Zn6N (P-31m)

This crystal was derived from Mn6N (P-31m; itself a constructed crystal) by replacing Mn by Cr, then replacing Cr by Zn.

Structure relaxed by PBEsol in the program VASP. Also run on that structure: the hybrid HSE06 (VASP). Relaxed separately: the machine-learned potential MACE-MPA-0.

Computing times, on virtual CPUs of a shared Intel Xeon server
Method | k-points | One run
PBEsol (VASP) | 9×9×8 | not given
r2SCAN (Quantum ESPRESSO) | 9×9×8 | 10 min on 12 CPUs
TM (VASP) | 9×9×8 | not given
HSE06 (VASP) | 8×8×8 | not given
MACE-MPA-0 | n/a | under 1 s on 1 CPU
One run is the wall time to compute the 7-atom cell from scratch, at fixed geometry with those k-points, plus any analysis of its bands, orbitals and charges, which differs between methods. HSE06 (VASP) takes its exact exchange from every second k-point along each axis.

A machine-learned potential finds that this structure, once disturbed, distorts and gains at least 64 meV per atom. HSE06 tends to make a metal's bands too wide and its moments too large, so a GGA is often nearer to measurement. The density of states is a broadened average over interpolated bands, and can be 20% or more from the value at the Fermi level itself.

data_Zn6N
_symmetry_space_group_name_H-M 'P-31m'
_symmetry_Int_Tables_number 162
_cell_length_a 5.068
_cell_length_b 5.068
_cell_length_c 4.301
_cell_angle_alpha 90
_cell_angle_beta 90
_cell_angle_gamma 120
loop_
_atom_site_label
_atom_site_fract_x
_atom_site_fract_y
_atom_site_fract_z
N1 0 0 0
Zn1 0 0.3487 0.2571

Method | Formation energy (eV/atom) | Volume per atom (Å³) | Density of states at E_F (states/eV per atom)
PBEsol | 0.225 | 13.67 | 0.33
HSE06 | n/a | n/a | 0.19
MACE-MPA-0 | 0.163 | 14.09 | n/a

It has no band gap in PBEsol, and the states at the Fermi level are mainly Zn p, N p and Zn s. It has none in HSE06 either.

At 0 K, MACE-MPA-0 finds almost no stiffness against one strain. In PBEsol it is unstable against its elements.